Relaxed structures: NaAgLiSb

Biaxial strain was applied to NaAgLiSb in the (0001) plane. Positive strain is tensile. Indices refer to the conventional cell of the ordered crystal (P63mc). The atoms and the rest of the lattice relaxed, so that the only stress is the imposed one.

NaAgLiSb (P63mc), relaxed in AM05 (VASP):
{"group": "P6_3mc", "cell": {"a": 4.776, "c": 8.739}, "sites": [["Ag", "2b", "1/3", "2/3", 0.6025], ["Li", "2a", 0, 0, 0.1972], ["Na", "2b", "1/3", "2/3", 0.932], ["Sb", "2b", "1/3", "2/3", 0.2683]]}

NaAgLiSb (P63mc), relaxed in vdW-DF3-opt1 (Quantum ESPRESSO):
{"group": "P6_3mc", "cell": {"a": 4.764, "c": 8.742}, "sites": [["Ag", "2b", "1/3", "2/3", 0.6022], ["Li", "2a", 0, 0, 0.1975], ["Na", "2b", "1/3", "2/3", 0.9321], ["Sb", "2b", "1/3", "2/3", 0.2682]]}

NaAgLiSb (P63mc), relaxed in PBEsol0 (VASP):
{"group": "P6_3mc", "cell": {"a": 4.749, "c": 8.715}, "sites": [["Ag", "2b", "1/3", "2/3", 0.601], ["Li", "2a", 0, 0, 0.2042], ["Na", "2b", "1/3", "2/3", 0.9297], ["Sb", "2b", "1/3", "2/3", 0.265]]}

NaAgLiSb (P63mc), relaxed in WC (SIESTA):
{"group": "P6_3mc", "cell": {"a": 4.777, "c": 8.756}, "sites": [["Ag", "2b", "1/3", "2/3", 0.6052], ["Li", "2a", 0, 0, 0.1919], ["Na", "2b", "1/3", "2/3", 0.9335], ["Sb", "2b", "1/3", "2/3", 0.2694]]}

NaAgLiSb (P63mc), -1% biaxial strain in the (0001) plane, relaxed in r2SCAN (our DFT code):
{"group": "P6_3mc", "cell": {"a": 4.76, "c": 8.819}, "sites": [["Ag", "2b", "1/3", "2/3", 0.6002], ["Li", "2a", 0, 0, 0.2046], ["Na", "2b", "1/3", "2/3", 0.9299], ["Sb", "2b", "1/3", "2/3", 0.2653]]}

NaAgLiSb (P63mc), -1% biaxial strain in the (0001) plane, relaxed in PBEsol (our DFT code):
{"group": "P6_3mc", "cell": {"a": 4.709, "c": 8.733}, "sites": [["Ag", "2b", "1/3", "2/3", 0.6041], ["Li", "2a", 0, 0, 0.1954], ["Na", "2b", "1/3", "2/3", 0.9327], ["Sb", "2b", "1/3", "2/3", 0.2677]]}

NaAgLiSb (P63mc), -1% biaxial strain in the (0001) plane, relaxed in PBEsol0 (VASP):
{"group": "P6_3mc", "cell": {"a": 4.701, "c": 8.743}, "sites": [["Ag", "2b", "1/3", "2/3", 0.6015], ["Li", "2a", 0, 0, 0.2044], ["Na", "2b", "1/3", "2/3", 0.9299], ["Sb", "2b", "1/3", "2/3", 0.2642]]}

NaAgLiSb (P63mc), -1% biaxial strain in the (0001) plane, relaxed in HSE06 (VASP):
{"group": "P6_3mc", "cell": {"a": 4.761, "c": 8.863}, "sites": [["Ag", "2b", "1/3", "2/3", 0.5991], ["Li", "2a", 0, 0, 0.2092], ["Na", "2b", "1/3", "2/3", 0.9284], ["Sb", "2b", "1/3", "2/3", 0.2632]]}

NaAgLiSb (P63mc), -0.5% biaxial strain in the (0001) plane, relaxed in r2SCAN (our DFT code):
{"group": "P6_3mc", "cell": {"a": 4.784, "c": 8.804}, "sites": [["Ag", "2b", "1/3", "2/3", 0.5998], ["Li", "2a", 0, 0, 0.205], ["Na", "2b", "1/3", "2/3", 0.9296], ["Sb", "2b", "1/3", "2/3", 0.2656]]}

NaAgLiSb (P63mc), -0.5% biaxial strain in the (0001) plane, relaxed in PBEsol (our DFT code):
{"group": "P6_3mc", "cell": {"a": 4.733, "c": 8.719}, "sites": [["Ag", "2b", "1/3", "2/3", 0.6037], ["Li", "2a", 0, 0, 0.1958], ["Na", "2b", "1/3", "2/3", 0.9325], ["Sb", "2b", "1/3", "2/3", 0.268]]}

NaAgLiSb (P63mc), -0.5% biaxial strain in the (0001) plane, relaxed in PBEsol0 (VASP):
{"group": "P6_3mc", "cell": {"a": 4.725, "c": 8.727}, "sites": [["Ag", "2b", "1/3", "2/3", 0.6015], ["Li", "2a", 0, 0, 0.2037], ["Na", "2b", "1/3", "2/3", 0.93], ["Sb", "2b", "1/3", "2/3", 0.2648]]}

NaAgLiSb (P63mc), -0.5% biaxial strain in the (0001) plane, relaxed in HSE06 (VASP):
{"group": "P6_3mc", "cell": {"a": 4.785, "c": 8.853}, "sites": [["Ag", "2b", "1/3", "2/3", 0.5985], ["Li", "2a", 0, 0, 0.2101], ["Na", "2b", "1/3", "2/3", 0.9281], ["Sb", "2b", "1/3", "2/3", 0.2633]]}

NaAgLiSb (P63mc), +0.5% biaxial strain in the (0001) plane, relaxed in r2SCAN (our DFT code):
{"group": "P6_3mc", "cell": {"a": 4.832, "c": 8.779}, "sites": [["Ag", "2b", "1/3", "2/3", 0.5989], ["Li", "2a", 0, 0, 0.2058], ["Na", "2b", "1/3", "2/3", 0.9292], ["Sb", "2b", "1/3", "2/3", 0.2661]]}

NaAgLiSb (P63mc), +0.5% biaxial strain in the (0001) plane, relaxed in PBEsol (our DFT code):
{"group": "P6_3mc", "cell": {"a": 4.781, "c": 8.692}, "sites": [["Ag", "2b", "1/3", "2/3", 0.6029], ["Li", "2a", 0, 0, 0.1965], ["Na", "2b", "1/3", "2/3", 0.9321], ["Sb", "2b", "1/3", "2/3", 0.2685]]}

NaAgLiSb (P63mc), +0.5% biaxial strain in the (0001) plane, relaxed in PBEsol0 (VASP):
{"group": "P6_3mc", "cell": {"a": 4.772, "c": 8.702}, "sites": [["Ag", "2b", "1/3", "2/3", 0.6005], ["Li", "2a", 0, 0, 0.2047], ["Na", "2b", "1/3", "2/3", 0.9295], ["Sb", "2b", "1/3", "2/3", 0.2653]]}

NaAgLiSb (P63mc), +0.5% biaxial strain in the (0001) plane, relaxed in HSE06 (VASP):
{"group": "P6_3mc", "cell": {"a": 4.833, "c": 8.829}, "sites": [["Ag", "2b", "1/3", "2/3", 0.5976], ["Li", "2a", 0, 0, 0.2108], ["Na", "2b", "1/3", "2/3", 0.9277], ["Sb", "2b", "1/3", "2/3", 0.2639]]}

NaAgLiSb (P63mc), +1% biaxial strain in the (0001) plane, relaxed in r2SCAN (our DFT code):
{"group": "P6_3mc", "cell": {"a": 4.856, "c": 8.768}, "sites": [["Ag", "2b", "1/3", "2/3", 0.5984], ["Li", "2a", 0, 0, 0.2062], ["Na", "2b", "1/3", "2/3", 0.929], ["Sb", "2b", "1/3", "2/3", 0.2664]]}

NaAgLiSb (P63mc), +1% biaxial strain in the (0001) plane, relaxed in PBEsol (our DFT code):
{"group": "P6_3mc", "cell": {"a": 4.804, "c": 8.681}, "sites": [["Ag", "2b", "1/3", "2/3", 0.6025], ["Li", "2a", 0, 0, 0.1968], ["Na", "2b", "1/3", "2/3", 0.9319], ["Sb", "2b", "1/3", "2/3", 0.2688]]}

NaAgLiSb (P63mc), +1% biaxial strain in the (0001) plane, relaxed in AM05 (VASP):
{"group": "P6_3mc", "cell": {"a": 4.823, "c": 8.715}, "sites": [["Ag", "2b", "1/3", "2/3", 0.6015], ["Li", "2a", 0, 0, 0.1981], ["Na", "2b", "1/3", "2/3", 0.9316], ["Sb", "2b", "1/3", "2/3", 0.2688]]}

NaAgLiSb (P63mc), +1% biaxial strain in the (0001) plane, relaxed in vdW-DF3-opt1 (Quantum ESPRESSO):
{"group": "P6_3mc", "cell": {"a": 4.812, "c": 8.718}, "sites": [["Ag", "2b", "1/3", "2/3", 0.6015], ["Li", "2a", 0, 0, 0.1982], ["Na", "2b", "1/3", "2/3", 0.9317], ["Sb", "2b", "1/3", "2/3", 0.2687]]}

NaAgLiSb (P63mc), +1% biaxial strain in the (0001) plane, relaxed in PBEsol0 (VASP):
{"group": "P6_3mc", "cell": {"a": 4.796, "c": 8.69}, "sites": [["Ag", "2b", "1/3", "2/3", 0.6], ["Li", "2a", 0, 0, 0.2052], ["Na", "2b", "1/3", "2/3", 0.9292], ["Sb", "2b", "1/3", "2/3", 0.2655]]}

NaAgLiSb (P63mc), +1% biaxial strain in the (0001) plane, relaxed in HSE06 (VASP):
{"group": "P6_3mc", "cell": {"a": 4.857, "c": 8.817}, "sites": [["Ag", "2b", "1/3", "2/3", 0.5971], ["Li", "2a", 0, 0, 0.2113], ["Na", "2b", "1/3", "2/3", 0.9275], ["Sb", "2b", "1/3", "2/3", 0.2641]]}

NaAgLiSb (P63mc), +1% biaxial strain in the (0001) plane, relaxed in WC (SIESTA):
{"group": "P6_3mc", "cell": {"a": 4.825, "c": 8.732}, "sites": [["Ag", "2b", "1/3", "2/3", 0.6045], ["Li", "2a", 0, 0, 0.1928], ["Na", "2b", "1/3", "2/3", 0.933], ["Sb", "2b", "1/3", "2/3", 0.2697]]}

NaAgLiSb (P63mc), +1% biaxial strain in the (0001) plane, other dimensions held, relaxed in r2SCAN (our DFT code):
{"group": "P6_3mc", "cell": {"a": 4.856, "c": 8.791}, "sites": [["Ag", "2b", "1/3", "2/3", 0.5984], ["Li", "2a", 0, 0, 0.2064], ["Na", "2b", "1/3", "2/3", 0.929], ["Sb", "2b", "1/3", "2/3", 0.2662]]}

NaAgLiSb (P63mc), +1% biaxial strain in the (0001) plane, other dimensions held, relaxed in PBEsol (our DFT code):
{"group": "P6_3mc", "cell": {"a": 4.804, "c": 8.706}, "sites": [["Ag", "2b", "1/3", "2/3", 0.6025], ["Li", "2a", 0, 0, 0.1971], ["Na", "2b", "1/3", "2/3", 0.9319], ["Sb", "2b", "1/3", "2/3", 0.2686]]}

NaAgLiSb (P63mc), +1% biaxial strain in the (0001) plane, other dimensions held, relaxed in PBEsol0 (VASP):
{"group": "P6_3mc", "cell": {"a": 4.796, "c": 8.714}, "sites": [["Ag", "2b", "1/3", "2/3", 0.6], ["Li", "2a", 0, 0, 0.2055], ["Na", "2b", "1/3", "2/3", 0.9292], ["Sb", "2b", "1/3", "2/3", 0.2653]]}

NaAgLiSb (P63mc), +1% biaxial strain in the (0001) plane, other dimensions held, relaxed in HSE06 (VASP):
{"group": "P6_3mc", "cell": {"a": 4.857, "c": 8.841}, "sites": [["Ag", "2b", "1/3", "2/3", 0.5971], ["Li", "2a", 0, 0, 0.2116], ["Na", "2b", "1/3", "2/3", 0.9274], ["Sb", "2b", "1/3", "2/3", 0.2639]]}
